Relaxed surfaces of TiV2C (Cmcm)

Miller indices refer to the conventional cell with roughly a = 3.1 Å, b = 8.8 Å, c = 6.9 Å. A slab's termination, or an adsorbate's site, needn't be the most stable one. Unless it was free, the lattice is the bulk crystal's, which may come from another functional.

A (021) slab with O added as an adsorbate (12 C, 1 O, 12 Ti and 24 V atoms), relaxed in RPBE with the first 24 atoms held:
49
Lattice="6.1987 0 0 1.5497 8.1971 0 0 0 24.7705" pbc="T T F"
Ti 3.099 0.196 6.21
Ti 6.199 0.196 6.21
V 3.099 5.904 6.456
V 6.199 5.904 6.456
V 1.55 2.292 6.874
V 4.649 2.292 6.874
C 1.55 4.667 6.882
C 4.649 4.667 6.882
V 3.099 3.805 7.951
V 6.199 3.805 7.951
V 1.55 0.014 8.272
V 4.649 0.014 8.272
C 3.099 1.545 8.252
C 6.199 1.545 8.252
Ti 1.55 5.955 8.756
Ti 4.649 5.955 8.756
Ti 1.55 2.499 9.843
Ti 4.649 2.499 9.843
V 3.099 0.25 10.182
V 6.199 0.25 10.182
C 3.099 6.921 10.288
C 6.199 6.921 10.288
V 3.099 4.604 10.631
V 6.199 4.604 10.631
V 1.545 6.194 11.64
V 4.654 6.195 11.643
C 1.548 3.882 11.988
C 4.651 3.884 11.99
V 3.098 2.359 12.093
V 6.199 2.356 12.09
Ti 1.554 0.105 12.417
Ti 4.646 0.116 12.418
Ti 6.197 4.827 13.534
Ti 3.099 4.853 13.495
C 3.102 1.062 14.018
C 6.196 1.054 14.002
V 1.546 2.594 14.005
V 4.653 2.597 14.008
V 1.5 6.99 14.29
V 4.696 7.002 14.298
C 3.1 6.231 15.274
V 1.533 0.295 15.371
V 4.666 0.287 15.41
C 6.197 6.08 15.389
V 1.709 4.956 15.899
V 4.491 4.957 15.9
Ti 6.2 2.301 16.015
Ti 3.098 2.4 16.095
O 3.098 4.075 17.022

A (021) slab with OH added as an adsorbate (12 C, 1 H, 1 O, 12 Ti and 24 V atoms), relaxed in RPBE with the first 24 atoms held:
50
Lattice="6.1987 0 0 1.5497 8.1971 0 0 0 24.7705" pbc="T T F"
Ti 3.099 0.196 6.21
Ti 6.199 0.196 6.21
V 3.099 5.904 6.456
V 6.199 5.904 6.456
V 1.55 2.292 6.874
V 4.649 2.292 6.874
C 1.55 4.667 6.882
C 4.649 4.667 6.882
V 3.099 3.805 7.951
V 6.199 3.805 7.951
V 1.55 0.014 8.272
V 4.649 0.014 8.272
C 3.099 1.545 8.252
C 6.199 1.545 8.252
Ti 1.55 5.955 8.756
Ti 4.649 5.955 8.756
Ti 1.55 2.499 9.843
Ti 4.649 2.499 9.843
V 3.099 0.25 10.182
V 6.199 0.25 10.182
C 3.099 6.921 10.288
C 6.199 6.921 10.288
V 3.099 4.604 10.631
V 6.199 4.604 10.631
V 1.55 6.196 11.638
V 4.649 6.196 11.638
C 1.55 3.875 11.982
C 4.65 3.872 11.986
V 3.097 2.352 12.087
V 6.201 2.353 12.088
Ti 1.55 0.102 12.431
Ti 4.649 0.104 12.425
Ti 3.1 4.848 13.511
Ti 6.198 4.847 13.515
C 3.098 1.057 14.023
C 6.2 1.057 14.023
V 1.55 2.59 14.002
V 4.65 2.59 14.003
V 1.554 6.994 14.314
V 4.644 6.994 14.316
V 4.649 0.308 15.379
V 1.55 0.351 15.394
C 3.105 6.126 15.382
C 6.195 6.139 15.381
V 1.55 4.895 15.795
V 4.652 4.888 15.824
Ti 3.092 2.375 16.114
Ti 6.206 2.378 16.113
O 1.55 1.461 17.243
H 1.546 1.095 18.142

A (021) slab with OH added as an adsorbate (12 C, 1 H, 1 O, 12 Ti and 24 V atoms), relaxed in RPBE with the first 24 atoms held:
50
Lattice="6.1987 0 0 1.5497 8.1971 0 0 0 24.7705" pbc="T T F"
Ti 3.099 0.196 6.21
Ti 6.199 0.196 6.21
V 3.099 5.904 6.456
V 6.199 5.904 6.456
V 1.55 2.292 6.874
V 4.649 2.292 6.874
C 1.55 4.667 6.882
C 4.649 4.667 6.882
V 3.099 3.805 7.951
V 6.199 3.805 7.951
V 1.55 0.014 8.272
V 4.649 0.014 8.272
C 3.099 1.545 8.252
C 6.199 1.545 8.252
Ti 1.55 5.955 8.756
Ti 4.649 5.955 8.756
Ti 1.55 2.499 9.843
Ti 4.649 2.499 9.843
V 3.099 0.25 10.182
V 6.199 0.25 10.182
C 3.099 6.921 10.288
C 6.199 6.921 10.288
V 3.099 4.604 10.631
V 6.199 4.604 10.631
V 1.551 6.192 11.64
V 4.649 6.193 11.641
C 1.549 3.885 11.99
C 4.649 3.884 11.99
V 3.099 2.355 12.088
V 6.198 2.356 12.09
Ti 1.549 0.109 12.421
Ti 4.65 0.106 12.418
Ti 3.099 4.838 13.528
Ti 6.199 4.848 13.519
C 3.098 1.054 14.009
C 6.2 1.054 14.02
V 1.553 2.595 13.995
V 4.646 2.591 13.996
V 1.576 6.997 14.302
V 4.621 6.992 14.296
C 6.198 6.2 15.323
V 1.553 0.305 15.405
V 4.645 0.296 15.387
C 3.099 6.101 15.381
V 1.493 4.956 15.883
V 4.706 4.955 15.882
Ti 3.098 2.345 16.015
Ti 6.199 2.387 16.026
O 6.197 4.051 17.239
H 6.197 4.103 18.206

A (131) slab (12 C, 12 Ti and 24 V atoms), relaxed in r2SCAN:
48
Lattice="6.3392 0 0 2.2275 7.1645 0 0 0 26.3967" pbc="T T F"
V 4.245 6.861 7.47
Ti 4.336 0.882 8.085
V 2.046 2.296 8.155
V 6.114 3.153 8.187
C 1.519 4.372 8.321
C 0.594 0.89 8.369
Ti 3.687 4.389 8.447
V 6.092 5.539 8.889
V 2.058 6.297 9.166
Ti 2.184 0.3 10.001
V 6.183 1.658 10.124
C 5.567 3.837 10.138
C 4.565 0.217 10.212
V 3.9 2.449 10.193
Ti 1.569 3.755 10.441
V 3.899 4.951 10.98
V 6.177 5.652 11.361
Ti 2.164 6.837 11.969
C 3.322 3.217 12.137
V 3.964 1.009 12.154
V 1.687 1.802 12.235
C 4.564 6.767 12.253
Ti 5.693 3.142 12.399
V 1.687 4.326 13.022
V 3.965 5.032 13.374
Ti 6.299 6.216 13.998
C 1.089 2.591 14.144
V 1.738 0.391 14.162
V 5.8 1.185 14.242
C 2.331 6.141 14.259
Ti 3.489 2.521 14.428
V 5.815 3.706 15.036
V 1.753 4.407 15.417
Ti 4.083 5.603 15.955
C 5.199 1.976 16.185
V 8.092 6.909 16.204
V 3.581 0.535 16.273
C 6.425 5.521 16.259
Ti 1.241 1.894 16.395
V 3.594 3.061 17.231
V 5.899 3.819 17.507
Ti 1.966 4.969 17.949
C 2.831 1.303 18.027
C 4.134 4.985 18.076
V 5.878 6.204 18.209
V 3.607 7.062 18.242
Ti 5.428 1.312 18.312
V 1.407 2.497 18.927

A (112) slab (10 C, 10 Ti and 20 V atoms), relaxed in r2SCAN:
40
Lattice="4.6215 0 0 2.037 8.9657 0 0 0 24.7136" pbc="T T F"
V 2.544 1.699 7.371
C 3.792 8.861 7.582
V 3.754 6.799 7.808
Ti 4.202 3.942 7.947
V 1.816 5.584 8.038
Ti 6.039 8.312 8.057
C 2.028 3.459 8.505
V 0.671 1.654 8.569
C 2.645 6.995 9.619
V 3.872 8.755 9.608
Ti 3.158 2.122 10.012
V 2.859 4.887 10.036
V 5.382 3.68 10.214
Ti 5.052 6.417 10.233
C 0.949 1.597 10.709
V 6.383 8.775 10.746
C 1.645 5.112 11.822
V 2.856 6.895 11.772
Ti 2.16 0.285 12.27
V 1.842 3.015 12.271
V 4.345 1.837 12.443
Ti 4.027 4.566 12.444
V 5.368 6.922 12.942
C 6.579 8.705 12.892
C 5.239 3.254 14.004
V 1.842 5.042 13.968
V 0.805 1.172 14.499
Ti 3.172 7.401 14.48
Ti 3.029 2.729 14.702
V 5.366 8.93 14.678
V 4.353 5.063 15.106
C 5.579 6.822 15.094
V 0.895 3.198 16.145
C 4.159 1.393 16.209
Ti 2.185 5.505 16.657
V 6.408 8.234 16.676
Ti 1.986 0.91 16.767
V 4.471 7.018 16.906
C 4.433 4.956 17.132
V 3.644 3.152 17.342

A (130) slab (10 C, 10 Ti and 20 V atoms), relaxed in r2SCAN:
40
Lattice="6.3392 0 0 0 6.8468 0 0 0 24.3608" pbc="T T F"
C 1.527 5.135 7.574
Ti 3.693 5.135 7.721
V 6.115 3.911 7.871
V 6.115 6.36 7.871
V 2.057 0.33 8.05
V 2.057 3.094 8.05
Ti 4.322 1.712 8.378
C 0.572 1.712 8.596
C 5.574 5.135 9.512
Ti 1.578 5.135 9.817
V 3.898 3.811 9.953
V 3.898 6.459 9.953
V 6.189 0.391 10.113
V 6.189 3.032 10.113
Ti 2.173 1.712 10.405
C 4.558 1.712 10.644
C 3.314 5.135 11.573
Ti 5.699 5.135 11.868
V 1.69 3.818 12.113
V 1.69 6.453 12.113
V 3.962 0.394 12.248
V 3.962 3.029 12.248
Ti 6.292 1.712 12.493
C 2.338 1.712 12.788
C 1.094 5.135 13.717
Ti 3.479 5.135 13.955
V 5.803 3.815 14.248
V 5.803 6.456 14.248
V 1.755 0.388 14.408
V 1.755 3.036 14.408
Ti 4.075 1.712 14.544
C 0.078 1.712 14.849
C 5.081 5.135 15.765
Ti 1.33 5.135 15.982
V 3.595 3.753 16.31
V 3.595 6.517 16.31
V 5.877 0.487 16.49
V 5.877 2.936 16.49
Ti 1.959 1.712 16.64
C 4.126 1.712 16.786

A (132) slab (12 C, 12 Ti and 24 V atoms), relaxed in r2SCAN:
48
Lattice="6.3392 0 0 -1.8842 8.0428 0 0 0 24.9178" pbc="T T F"
Ti 0.572 1.146 7.479
C 2.752 1.313 7.791
V 4.254 2.604 7.84
V 4.185 6.603 7.831
V 1.963 3.349 8.143
V 0.209 7.303 8.168
C 3.752 4.565 8.477
Ti -0.383 4.493 8.708
Ti 4.417 0.211 9.14
C 0.457 0.028 9.382
V 2.037 5.525 9.386
V 2.069 1.433 9.723
V -0.219 2.176 9.878
V 4.298 6.116 10.025
C 1.438 3.567 10.175
Ti 3.801 3.41 10.416
Ti 0.298 7.107 10.916
C 2.67 6.98 11.155
V -0.195 4.421 11.295
V 6.183 0.327 11.433
V 3.913 1.074 11.706
V 2.077 5.017 11.818
C 5.539 2.463 11.952
Ti 1.58 2.34 12.209
Ti 4.416 5.996 12.709
C 0.457 5.873 12.965
V 3.919 3.319 13.1
V 2.083 7.262 13.212
V -0.187 8.009 13.485
V -0.148 3.915 13.623
C 3.326 1.356 13.763
Ti 5.697 1.229 14.002
Ti 2.195 4.926 14.501
C 4.558 4.769 14.742
V 1.698 2.22 14.893
V -0.125 6.16 15.039
V 3.927 6.903 15.194
C 1.083 0.265 15.536
V 3.959 2.811 15.532
Ti 3.463 0.082 15.778
Ti 0.04 3.844 16.209
C 2.244 3.771 16.441
V 5.786 1.033 16.749
V 4.033 4.987 16.774
V 1.811 1.733 17.087
V 1.742 5.732 17.078
C 3.244 7.023 17.127
Ti -0.915 7.19 17.439

A (031) slab (16 C, 16 Ti and 32 V atoms), relaxed in r2SCAN:
64
Lattice="3.0682 0 0 0 22.3142 0 0 0 25.3292" pbc="T T F"
V 1.534 2.321 7.548
V 0 21.16 7.486
Ti 0 4.776 7.687
C 0 1.055 7.761
V 0 18.645 8.449
Ti 1.534 16.369 8.472
V 1.534 6.743 8.63
V 1.534 0.064 8.729
C 1.534 20.177 8.722
V 0 10.337 8.766
Ti 1.534 12.954 8.897
C 1.534 9.071 8.979
V 1.534 4.299 9.681
Ti 0 2.032 9.823
C 0 5.801 9.884
V 0 8.049 9.899
V 0 14.752 9.982
C 0 17.037 10.01
V 1.534 18.552 10.26
Ti 0 20.819 10.393
V 0 12.298 10.9
Ti 1.534 10.02 11.024
C 1.534 13.824 11.202
V 1.534 16.124 11.263
V 1.534 0.426 11.464
C 1.534 2.734 11.456
V 0 4.247 11.582
Ti 1.534 6.496 11.572
Ti 0 18.032 12.441
V 1.534 20.302 12.546
V 0 1.815 12.678
V 0 8.405 12.651
C 0 10.725 12.665
C 0 21.809 12.664
V 1.534 12.232 12.783
Ti 0 14.503 12.888
V 0 5.973 13.748
Ti 1.534 3.724 13.757
C 1.534 7.486 13.873
V 1.534 9.794 13.865
V 1.534 16.411 14.067
C 1.534 18.711 14.127
Ti 1.534 0.2 14.305
V 0 20.236 14.429
Ti 0 11.715 14.936
V 1.534 13.982 15.069
C 0 15.497 15.319
V 0 17.783 15.347
V 0 2.171 15.431
C 0 4.419 15.446
Ti 0 8.188 15.506
V 1.534 5.921 15.649
C 1.534 1.149 16.35
Ti 1.534 19.58 16.432
V 1.534 10.156 16.6
C 1.534 12.357 16.607
V 0 22.197 16.563
V 1.534 3.477 16.699
V 0 13.889 16.88
Ti 1.534 16.165 16.857
Ti 0 5.444 17.642
C 0 9.166 17.568
V 1.534 7.899 17.781
V 0 11.374 17.843

A (100) slab (14 C, 14 Ti and 28 V atoms), relaxed in r2SCAN:
56
Lattice="6.8468 0 0 0 8.7188 0 0 0 23.9046" pbc="T T F"
V 3.598 2.877 7.327
V 6.672 2.877 7.327
V 0.175 5.842 7.327
V 3.248 5.842 7.327
Ti 5.135 0.342 7.485
C 1.712 2.072 7.501
C 5.135 6.647 7.501
Ti 1.712 8.377 7.485
C 5.135 2.276 8.791
C 1.712 6.443 8.791
V 0.385 1.331 8.927
V 3.039 1.331 8.927
Ti 1.712 3.939 8.855
Ti 5.135 4.78 8.855
V 3.808 7.388 8.927
V 6.462 7.388 8.927
Ti 5.135 0.473 10.444
C 1.712 2.081 10.449
V 3.829 3.038 10.397
V 6.441 3.038 10.397
V 0.405 5.68 10.397
V 3.018 5.68 10.397
C 5.135 6.638 10.449
Ti 1.712 8.246 10.444
V 0.382 1.351 11.952
V 3.042 1.351 11.952
C 5.135 2.293 11.952
Ti 1.712 3.923 11.952
Ti 5.135 4.795 11.952
C 1.712 6.426 11.952
V 3.805 7.368 11.952
V 6.465 7.368 11.952
Ti 5.135 0.473 13.461
C 1.712 2.081 13.456
V 3.829 3.038 13.508
V 6.441 3.038 13.508
V 0.405 5.68 13.508
V 3.018 5.68 13.508
C 5.135 6.638 13.456
Ti 1.712 8.246 13.461
V 0.385 1.331 14.977
V 3.039 1.331 14.977
Ti 1.712 3.939 15.05
Ti 5.135 4.78 15.05
V 3.808 7.388 14.977
V 6.462 7.388 14.977
C 5.135 2.276 15.113
C 1.712 6.443 15.113
Ti 5.135 0.342 16.42
C 1.712 2.072 16.404
C 5.135 6.647 16.404
Ti 1.712 8.377 16.42
V 3.598 2.877 16.578
V 6.672 2.877 16.578
V 0.175 5.842 16.578
V 3.248 5.842 16.578

A (134) slab (16 C, 16 Ti and 32 V atoms), relaxed in r2SCAN:
64
Lattice="6.3392 0 0 2.5709 10.8678 0 0 0 24.9203" pbc="T T F"
Ti 0.572 0.523 7.457
V 4.396 4.142 7.591
V 4.58 9.481 7.584
C 2.742 0.5 7.758
V 4.28 1.809 8.194
V 6.286 7.372 8.185
Ti 1.726 5.039 8.253
C 5.944 5.315 8.317
V 2.06 2.399 8.706
V 2.373 7.831 8.731
Ti 6.992 9.992 8.712
C 3.113 9.826 9.013
V 4.172 5.78 9.318
C 3.695 3.654 9.447
Ti 6.028 3.457 9.592
V 2.126 0.175 9.702
V 6.15 0.803 10.028
Ti 4.75 8.424 10.043
V 6.511 6.167 10.155
C 7.128 8.213 10.173
V 2.028 4.106 10.73
C 1.437 2.038 10.769
Ti 3.829 1.846 10.944
V 2.414 9.413 10.914
Ti 2.527 6.778 11.29
V 4.287 4.502 11.448
V 6.494 10.055 11.396
C 4.896 6.565 11.497
C 5.543 0.429 12.092
V 6.146 2.49 12.112
V 6.536 7.79 12.216
Ti 1.579 0.224 12.313
Ti 6.644 5.126 12.607
V 4.258 8.428 12.704
V 2.077 2.86 12.809
C 2.68 4.921 12.828
C 5.899 9.652 13.423
V 3.936 0.848 13.473
V 4.3 6.163 13.524
Ti 8.267 9.44 13.631
Ti 4.394 3.504 13.977
V 2.041 6.805 14.007
V 6.195 1.244 14.19
C 6.786 3.312 14.151
C 3.666 8.005 14.748
V 4.283 10.051 14.765
V 2.074 4.547 14.892
Ti 6.044 7.794 14.877
V 6.097 5.175 15.218
Ti 2.195 1.892 15.328
C 4.529 1.696 15.474
V 6.622 10.438 15.602
C 7.682 6.392 15.907
V 6.163 2.951 16.214
Ti 3.802 6.225 16.208
V 2.082 8.387 16.19
C 2.279 0.034 16.603
Ti 0.158 0.311 16.667
V 3.943 3.541 16.726
V 4.509 8.846 16.735
C 5.482 4.85 17.162
V 3.828 1.208 17.33
V 6.215 6.737 17.336
Ti 1.312 4.827 17.464

A (113) slab (12 C, 12 Ti and 24 V atoms), relaxed in r2SCAN:
48
Lattice="4.6215 0 0 -1.566 11.0574 0 0 0 24.7426" pbc="T T F"
Ti 3.097 0.919 7.511
V 2.947 9.663 7.687
V 0.711 2.499 7.921
V 2.77 3.734 7.904
C 0.961 0.412 8.01
C 2.816 5.812 8.112
V -0.749 7.617 8.188
Ti 0.472 5.176 8.45
Ti 0.588 9.808 9.163
V 1.789 7.373 9.294
V 4.337 0.194 9.67
V 1.817 1.441 9.735
C 1.642 3.582 9.715
C 2.998 9.125 9.689
V 2.888 5.3 10.057
Ti 4.019 2.89 10.212
Ti -0.404 7.527 10.896
V 0.751 5.118 11.14
C 1.963 6.875 11.436
V 1.768 9.005 11.444
C 0.621 1.291 11.513
V -0.75 10.193 11.519
V 1.836 3.054 11.8
Ti 3 0.623 12.01
Ti 3.188 5.278 12.732
V -0.27 2.846 12.942
C 0.945 4.609 13.229
V 0.75 6.765 13.224
V 2.854 7.953 13.298
C 2.658 10.083 13.307
V 0.815 0.783 13.602
Ti 0.404 9.431 13.846
Ti 2.168 3.01 14.531
V 3.299 0.6 14.686
C -0.076 2.319 15.028
V -0.251 4.459 15.007
V 1.85 5.706 15.072
C 1.623 7.833 15.053
V 2.832 9.585 15.449
Ti -0.588 7.15 15.58
Ti 1.094 0.725 16.293
C 3.371 0.088 16.63
V 0.749 9.341 16.554
C 0.605 5.488 16.733
V 3.417 2.167 16.838
V 0.855 3.402 16.821
V 1.675 7.295 17.056
Ti 3.091 4.981 17.232

A (001) slab (4 C, 4 Ti and 8 V atoms), relaxed in r2SCAN with the first 5 atoms held:
16
Lattice="3.0682 0 0 1.5341 4.3594 0 0 0 27.0688" pbc="T T F"
V 3.068 3.032 11.547
Ti 3.068 0.453 12.872
C 1.534 2.294 12.872
V 3.068 3.032 14.197
V 1.534 1.328 14.971
V 3.068 2.938 7.438
V 1.534 1.304 8.129
Ti 1.534 3.88 9.423
C 3.068 2.098 9.453
V 1.534 1.348 10.766
C 3.068 2.106 16.285
Ti 1.534 3.916 16.292
V 1.534 1.343 17.573
V 3.068 3.078 18.493
C 1.534 2.223 19.525
Ti 3.068 0.764 19.773
